Relaxed structures: R-3m RbLaO2(10-14) on I-42d CuGaSe2(110)

3 cells of RbLaO2(10-14) on 2 of CuGaSe2(110), with [20-2-1] along [1-10]; the film is strained by +1.6% and −1.1% in the plane and −0.1% along its normal. The learned potential PET-MAD placed the film on the substrate, for up to three pairs of terminations. DFT then relaxed up to 6 Å on each side of the interface, with the rest of the substrate held and the rest of the film rigid, and the same atoms of each slab alone.

The interface (24 Cu, 24 Ga, 21 La, 42 O, 21 Rb and 48 Se atoms), relaxed in r2SCAN+rVV10:
180
Lattice="4.6083 6.4309 0 -8.9742 6.4309 0 0 0 56" pbc="T T F"
Se -3.401 2.473 7.234
Se -5.584 8.904 7.234
Se -7.938 5.701 7.576
Se -1.146 5.7 7.576
Cu -1.494 3.41 8.18
Ga -5.898 6.819 8.155
Ga 0.893 6.819 8.155
Cu -3.676 9.841 8.18
Cu -6.474 9.459 9.376
Cu 0.317 9.459 9.376
Se 0.098 2.423 9.589
Se -4.485 5.522 9.584
Se 2.306 5.522 9.584
Ga -2.25 6.434 9.573
Ga 4.541 6.435 9.573
Se -2.085 8.853 9.589
Ga -1.067 3.226 11.544
Cu -5.586 6.423 11.529
Cu 1.205 6.423 11.529
Se -5.537 8.832 11.52
Se 1.254 8.832 11.52
Ga -3.25 9.657 11.544
Se -7.863 5.647 11.564
Se -1.071 5.647 11.564
Cu 0 0 13.523
Se 0.021 2.399 13.538
Ga -4.487 3.215 13.523
Ga 2.304 3.215 13.523
Se -4.448 5.639 13.507
Se 2.343 5.639 13.507
Cu -2.183 6.431 13.523
Se -2.161 8.83 13.538
Se -3.356 2.424 15.516
Cu -1.091 3.215 15.501
Se -1.07 5.615 15.485
Ga -5.579 6.431 15.501
Ga 1.213 6.431 15.501
Se -5.539 8.855 15.516
Cu -3.274 9.646 15.501
Se -3.253 12.045 15.485
Ga 0 0 17.478
Se 0.039 2.424 17.463
Cu -4.487 3.215 17.478
Cu 2.304 3.215 17.478
Se -4.466 5.615 17.494
Se 2.326 5.615 17.494
Ga -2.183 6.431 17.478
Se -2.144 8.855 17.463
Se -5.557 8.83 19.441
Se 1.234 8.83 19.441
Ga -1.091 3.215 19.456
Se -7.843 5.639 19.472
Se -1.052 5.639 19.472
Cu -5.579 6.431 19.456
Cu 1.213 6.431 19.456
Ga -3.274 9.646 19.456
Cu 0 0 21.434
Se 0.021 2.399 21.45
Ga -4.487 3.215 21.434
Ga 2.304 3.215 21.434
Se -4.448 5.639 21.419
Se 2.343 5.639 21.419
Cu -2.183 6.431 21.434
Se -2.161 8.83 21.45
Se -3.356 2.424 23.427
Cu -1.091 3.215 23.412
Se -1.07 5.615 23.397
Ga -5.579 6.431 23.412
Ga 1.213 6.431 23.412
Se -5.539 8.855 23.427
Cu -3.274 9.646 23.412
Se -3.253 12.045 23.397
Se 0.071 2.434 25.339
Se -4.466 5.619 25.41
Se 2.371 5.579 25.386
Ga -8.947 6.446 25.391
Ga -2.183 6.444 25.365
Se -2.201 8.86 25.385
Cu 0.068 9.643 25.392
Cu -6.615 9.593 25.492
Ga -1.083 3.24 27.313
Se -0.972 5.664 27.304
Se 1.262 8.764 27.277
Cu 1.35 6.329 27.397
Ga -3.449 9.572 27.369
Se -3.209 12.007 27.37
Cu -5.467 6.253 27.544
Se -5.673 8.723 27.542
Ga -4.804 3.729 28.521
Cu 4.156 6.54 28.769
Cu -2.449 6.708 28.776
Se -0.115 2.394 29.297
Se -2.146 8.982 29.358
Se 2.164 5.634 29.485
Ga 2.181 3.232 29.636
Se -4.368 5.731 29.616
O -6.427 9.213 31.355
Rb -6.605 6.115 32.071
Rb -0.748 1.73 32.397
Rb -3.539 3.903 32.359
La -4.109 9.351 32.457
O -0.621 4.856 32.607
La 1.677 5.084 32.56
O -3.642 7.085 32.551
La -1.3 7.102 32.57
O 1.166 7.346 32.821
O -1.797 9.563 32.79
O -4.831 11.668 32.826
O -4.168 9.457 34.83
O 1.842 5.13 34.926
O -1.152 7.339 34.918
Rb -4.025 6.493 35.189
La 1.28 7.561 35.216
Rb -7.019 8.576 35.204
La -1.687 9.738 35.169
La -4.687 11.844 35.172
Rb -1.049 4.348 35.252
O -0.891 1.365 35.418
O -3.889 3.482 35.427
O -6.875 5.673 35.431
O 1.405 7.721 37.654
O -1.586 9.864 37.654
O -4.578 12.008 37.654
La -0.777 1.527 37.885
La -3.769 3.67 37.885
Rb 1.522 4.745 37.885
La -6.76 5.814 37.885
Rb -1.469 6.889 37.885
Rb -4.46 9.033 37.885
O -1.343 3.91 38.114
O -4.334 6.054 38.114
O -7.326 8.198 38.114
O -0.654 1.688 40.339
O -3.645 3.832 40.339
O -6.636 5.976 40.339
La -1.219 4.069 40.57
La -4.211 6.213 40.57
Rb 1.08 7.288 40.569
La -7.202 8.356 40.57
Rb -1.911 9.431 40.569
Rb -4.902 11.575 40.569
O 1.207 4.309 40.799
O -1.785 6.453 40.799
O -4.776 8.596 40.799
O -1.096 4.231 43.023
O -4.087 6.374 43.023
O -7.078 8.518 43.023
Rb -0.978 1.256 43.254
Rb -3.97 3.399 43.254
La 1.33 4.468 43.254
Rb -6.961 5.543 43.254
La -1.661 6.611 43.254
La -4.653 8.755 43.254
O 0.765 6.851 43.483
O -2.227 8.995 43.483
O -5.218 11.139 43.483
O 1.432 4.617 45.709
O -1.559 6.761 45.709
O -4.551 8.904 45.709
Rb -1.408 3.819 45.899
Rb -4.4 5.963 45.899
Rb -7.391 8.107 45.899
La 0.856 6.974 45.971
La -2.135 9.117 45.971
La -5.127 11.261 45.971
O 3.309 7.235 46.179
O 0.318 9.378 46.179
O -2.674 11.522 46.179
O 1.004 7.176 48.34
O -1.988 9.32 48.34
O -4.979 11.464 48.34
La -1.133 1.042 48.513
La -4.124 3.185 48.513
La -7.116 5.329 48.513
O -1.77 3.306 48.623
O -4.761 5.45 48.623
O -7.753 7.593 48.623
Rb 1.128 4.199 48.814
Rb -1.863 6.342 48.814
Rb -4.854 8.486 48.814

The strained slab of R-3m RbLaO2(10-14) alone (21 La, 42 O and 21 Rb atoms), relaxed in r2SCAN+rVV10:
84
Lattice="4.6083 6.4309 0 -8.9742 6.4309 0 0 0 30.24" pbc="T T F"
Rb -0.634 1.765 6.926
Rb -3.625 3.909 6.926
Rb -6.616 6.053 6.926
O -0.723 4.796 7.056
O -3.715 6.94 7.056
O -6.706 9.084 7.056
La 1.634 4.927 7.172
La -1.358 7.071 7.172
La -4.349 9.214 7.172
O 1.103 7.345 7.331
O -1.888 9.488 7.331
O -4.88 11.632 7.331
O 1.792 5.148 9.493
O -1.199 7.291 9.493
O -4.191 9.435 9.493
La 1.255 7.557 9.726
La -1.736 9.701 9.726
La -4.727 11.845 9.726
Rb -1.079 4.303 9.79
Rb -4.07 6.446 9.79
Rb -7.062 8.59 9.79
O -0.939 1.336 9.963
O -3.93 3.479 9.963
O -6.922 5.623 9.963
O 1.357 7.69 12.205
O -1.634 9.833 12.205
O -4.625 11.977 12.205
La -0.825 1.496 12.436
La -3.817 3.64 12.436
Rb 1.474 4.715 12.435
La -6.808 5.783 12.436
Rb -1.517 6.858 12.435
Rb -4.508 9.002 12.435
O -1.391 3.88 12.665
O -4.382 6.023 12.665
O -7.373 8.167 12.665
O -0.702 1.658 14.89
O -3.693 3.801 14.89
O -6.684 5.945 14.89
La -1.267 4.038 15.12
La -4.259 6.182 15.12
Rb 1.032 7.257 15.12
La -7.25 8.325 15.12
Rb -1.959 9.4 15.12
Rb -4.95 11.544 15.12
O 1.159 4.278 15.349
O -1.833 6.422 15.349
O -4.824 8.566 15.349
O -1.144 4.2 17.574
O -4.135 6.344 17.574
O -7.126 8.487 17.574
Rb -1.026 1.225 17.804
Rb -4.018 3.368 17.804
La 1.282 4.437 17.805
Rb -7.009 5.512 17.804
La -1.709 6.58 17.805
La -4.701 8.724 17.805
O 0.717 6.821 18.034
O -2.275 8.964 18.034
O -5.266 11.108 18.034
O 1.384 4.586 20.26
O -1.607 6.73 20.26
O -4.599 8.873 20.26
Rb -1.456 3.789 20.45
Rb -4.448 5.932 20.45
La 0.808 6.943 20.522
Rb -7.439 8.076 20.45
La -2.183 9.086 20.522
La -5.175 11.23 20.522
O 3.261 7.204 20.73
O 0.27 9.348 20.73
O -2.722 11.491 20.73
O 0.956 7.146 22.891
O -2.035 9.289 22.891
O -5.027 11.433 22.891
La -1.181 1.011 23.064
La -4.172 3.154 23.064
La -7.164 5.298 23.064
O -1.818 3.275 23.173
O -4.809 5.419 23.173
O -7.8 7.563 23.173
Rb 1.081 4.168 23.364
Rb -1.911 6.311 23.364
Rb -4.902 8.455 23.364
